Relaxed surfaces of WPt2Ni9 (C2/m)

Miller indices refer to the conventional cell with roughly a = 8.1 Å, b = 3.6 Å, c = 10.8 Å, beta = 116.5°. A slab's termination, or an adsorbate's site, needn't be the most stable one. Unless it was free, the lattice is the bulk crystal's, which may come from another functional.

A (31-3) slab (45 Ni, 10 Pt and 5 W atoms, net moment 24.2 μB), relaxed in r2SCAN:
60
Lattice="6.7257 0 0 1.9562 10.0635 0 0 0 23.1437" pbc="T T F"
Ni 5.258 0.262 7.428
Ni 0.964 1.082 7.416
Pt 5.738 2.787 7.392
Ni 1.433 3.609 7.441
Ni 3.86 4.498 7.405
Ni 6.22 5.307 7.412
Pt 1.931 6.157 7.413
Ni 4.332 7.018 7.439
Ni 6.703 7.89 7.413
Ni 2.4 8.695 7.426
Ni 3.346 1.891 7.462
W 4.78 9.5 7.571
W 6.724 0.009 9.438
Ni 2.389 0.823 9.517
Ni 4.833 1.638 9.528
Ni 0.487 2.46 9.496
Pt 2.882 3.36 9.478
Ni 5.299 4.187 9.472
Ni 0.984 5.043 9.479
Ni 3.383 5.877 9.491
Pt 5.805 6.723 9.477
Ni 8.194 7.606 9.493
Ni 3.847 8.432 9.49
Ni 6.271 9.251 9.514
Pt 6.755 3.922 11.543
Ni 7.719 8.969 11.531
W 3.865 0.556 11.572
Ni 6.279 1.369 11.562
Ni 1.968 2.206 11.612
Ni 4.355 3.032 11.564
Ni 2.447 4.744 11.581
Ni 4.843 5.588 11.572
Ni 7.24 6.432 11.563
Pt 2.932 7.253 11.601
Ni 5.332 8.144 11.579
Ni 3.408 9.807 11.581
Ni 5.342 0.289 13.626
Ni 3.416 1.925 13.629
Ni 2.475 8.716 13.648
Ni 4.854 9.538 13.616
W 1.007 1.103 13.706
Ni 5.84 2.744 13.654
Ni 1.493 3.57 13.651
Pt 3.882 4.453 13.667
Ni 6.304 5.299 13.653
Ni 1.977 6.133 13.665
Ni 4.387 6.989 13.671
Pt 6.805 7.815 13.666
W 4.907 1.676 15.573
Ni 0.041 0.03 15.728
Ni 2.473 0.85 15.716
Ni 0.561 2.48 15.718
Ni 2.984 3.286 15.73
Ni 5.355 4.157 15.705
Pt 1.03 5.019 15.731
Ni 3.467 5.869 15.732
Ni 5.827 6.678 15.739
Ni 1.528 7.567 15.703
Ni 6.341 9.284 15.682
Pt 3.949 8.388 15.752

A (31-3) slab with H2O added as an adsorbate (2 H, 45 Ni, 1 O, 10 Pt and 5 W atoms, net moment 24 μB), relaxed in r2SCAN with the first 36 atoms held:
63
Lattice="6.7257 0 0 1.9562 10.0635 0 0 0 23.1437" pbc="T T F"
Pt 5.738 2.787 6.142
Ni 5.258 0.262 6.178
Ni 0.964 1.082 6.166
Ni 3.346 1.891 6.212
Ni 1.433 3.609 6.191
Ni 3.86 4.498 6.155
Ni 6.22 5.307 6.162
Pt 1.931 6.157 6.163
Ni 4.332 7.018 6.189
Ni 6.703 7.89 6.163
Ni 2.4 8.695 6.176
W 4.78 9.5 6.321
W 6.724 0.009 8.188
Ni 0.487 2.46 8.246
Pt 2.882 3.36 8.228
Ni 5.299 4.187 8.222
Ni 0.984 5.043 8.229
Ni 3.383 5.877 8.241
Pt 5.805 6.723 8.227
Ni 8.194 7.606 8.243
Ni 3.847 8.432 8.24
Ni 2.389 0.823 8.267
Ni 4.833 1.638 8.278
Ni 6.271 9.251 8.264
W 3.865 0.556 10.322
Ni 6.279 1.369 10.312
Ni 4.355 3.032 10.314
Pt 6.755 3.922 10.293
Ni 2.447 4.744 10.331
Ni 4.843 5.588 10.322
Ni 7.24 6.432 10.313
Ni 5.332 8.144 10.329
Ni 7.719 8.969 10.281
Ni 3.408 9.807 10.331
Ni 1.968 2.206 10.362
Pt 2.932 7.253 10.351
Ni 5.339 0.301 12.391
W 1.006 1.108 12.44
Ni 3.431 1.925 12.392
Ni 5.833 2.738 12.427
Ni 1.494 3.574 12.394
Pt 3.883 4.456 12.406
Ni 6.307 5.301 12.395
Ni 1.98 6.134 12.413
Ni 4.391 6.991 12.421
Pt 6.81 7.818 12.41
Ni 2.476 8.715 12.395
Ni 4.855 9.539 12.364
W 4.904 1.673 14.415
Ni 0.58 2.484 14.445
Ni 5.358 4.176 14.424
Ni 1.529 7.565 14.45
Ni 6.336 9.273 14.417
Ni 0.05 0.021 14.457
Ni 2.464 0.846 14.451
Ni 2.973 3.299 14.456
Pt 1.03 5.022 14.48
Ni 3.468 5.868 14.479
Ni 5.83 6.678 14.481
Pt 3.947 8.383 14.503
O 4.933 1.782 16.689
H 5.865 1.676 16.934
H 4.694 2.694 16.911

A (31-3) slab with NH3 added as an adsorbate (3 H, 1 N, 45 Ni, 10 Pt and 5 W atoms, net moment 23.9 μB), relaxed in r2SCAN with the first 36 atoms held:
64
Lattice="6.7257 0 0 1.9562 10.0635 0 0 0 23.1437" pbc="T T F"
Pt 5.738 2.787 6.142
Ni 5.258 0.262 6.178
Ni 0.964 1.082 6.166
Ni 3.346 1.891 6.212
Ni 1.433 3.609 6.191
Ni 3.86 4.498 6.155
Ni 6.22 5.307 6.162
Pt 1.931 6.157 6.163
Ni 4.332 7.018 6.189
Ni 6.703 7.89 6.163
Ni 2.4 8.695 6.176
W 4.78 9.5 6.321
W 6.724 0.009 8.188
Ni 0.487 2.46 8.246
Pt 2.882 3.36 8.228
Ni 5.299 4.187 8.222
Ni 0.984 5.043 8.229
Ni 3.383 5.877 8.241
Pt 5.805 6.723 8.227
Ni 8.194 7.606 8.243
Ni 3.847 8.432 8.24
Ni 2.389 0.823 8.267
Ni 4.833 1.638 8.278
Ni 6.271 9.251 8.264
W 3.865 0.556 10.322
Ni 6.279 1.369 10.312
Ni 4.355 3.032 10.314
Pt 6.755 3.922 10.293
Ni 2.447 4.744 10.331
Ni 4.843 5.588 10.322
Ni 7.24 6.432 10.313
Ni 5.332 8.144 10.329
Ni 7.719 8.969 10.281
Ni 3.408 9.807 10.331
Ni 1.968 2.206 10.362
Pt 2.932 7.253 10.351
Ni 5.337 0.301 12.39
W 1 1.11 12.437
Ni 3.432 1.924 12.393
Ni 5.834 2.741 12.426
Ni 1.491 3.573 12.395
Pt 3.882 4.454 12.407
Ni 6.304 5.301 12.396
Ni 1.979 6.133 12.414
Ni 4.39 6.99 12.422
Pt 6.809 7.817 12.409
Ni 2.476 8.713 12.395
Ni 4.852 9.536 12.362
Ni 2.456 0.84 14.44
W 4.902 1.666 14.443
Ni 0.569 2.481 14.45
Ni 2.965 3.295 14.448
Ni 5.354 4.171 14.427
Ni 1.526 7.564 14.449
Ni 6.328 9.275 14.407
Ni 0.046 0.016 14.452
Pt 1.026 5.019 14.483
Ni 3.464 5.868 14.477
Ni 5.827 6.676 14.48
Pt 3.944 8.382 14.508
N 4.799 1.682 16.71
H 4.084 1.04 17.036
H 4.579 2.616 17.043
H 5.694 1.399 17.095
